Relaxed crystal structures

Er4Pt3Ga (Pmm2), relaxed in r2SCAN:
{"group": "Pmm2", "cell": {"a": 3.721, "b": 4.398, "c": 10.552}, "sites": [["Er", "1a", 0, 0, 0], ["Er", "1b", 0, 0.5, 0.2871], ["Er", "1c", 0.5, 0, 0.5014], ["Er", "1d", 0.5, 0.5, 0.7723], ["Pt", "1a", 0, 0, 0.7293], ["Pt", "1b", 0, 0.5, 0.5525], ["Pt", "1c", 0.5, 0, 0.2193], ["Ga", "1d", 0.5, 0.5, 0.0622]]}

PtGa5 (I4/mcm), relaxed in r2SCAN:
{"group": "I4/mcm", "cell": {"a": 6.452, "c": 9.875}, "sites": [["Pt", "4a", 0, 0, 0.25], ["Ga", "4c", 0, 0, 0], ["Ga", "16l", 0.3566, 0.8566, 0.14]]}

ErGa7 (Fm-3m), relaxed in r2SCAN:
{"group": "Fm-3m", "cell": {"a": 8.406}, "sites": [["Er", "4a", 0, 0, 0], ["Ga", "4b", 0.5, 0.5, 0.5], ["Ga", "24d", 0, 0.25, 0.25]]}

PtGa4 (Im-3m), relaxed in revTPSS:
{"group": "Im-3m", "cell": {"a": 5.787}, "sites": [["Pt", "2a", 0, 0, 0], ["Ga", "8c", 0.25, 0.25, 0.25]]}

ErPtGa5 (P4/mmm), relaxed in OFR2:
{"group": "P4/mmm", "cell": {"a": 4.309, "c": 6.721}, "sites": [["Er", "1a", 0, 0, 0], ["Pt", "1b", 0, 0, 0.5], ["Ga", "1c", 0.5, 0.5, 0], ["Ga", "4i", 0, 0.5, 0.2941]]}

PtGa2 (I4/mcm), relaxed in r2SCAN:
{"group": "I4/mcm", "cell": {"a": 6.057, "c": 5.378}, "sites": [["Pt", "4a", 0, 0, 0.25], ["Ga", "8h", 0.1511, 0.6511, 0]]}
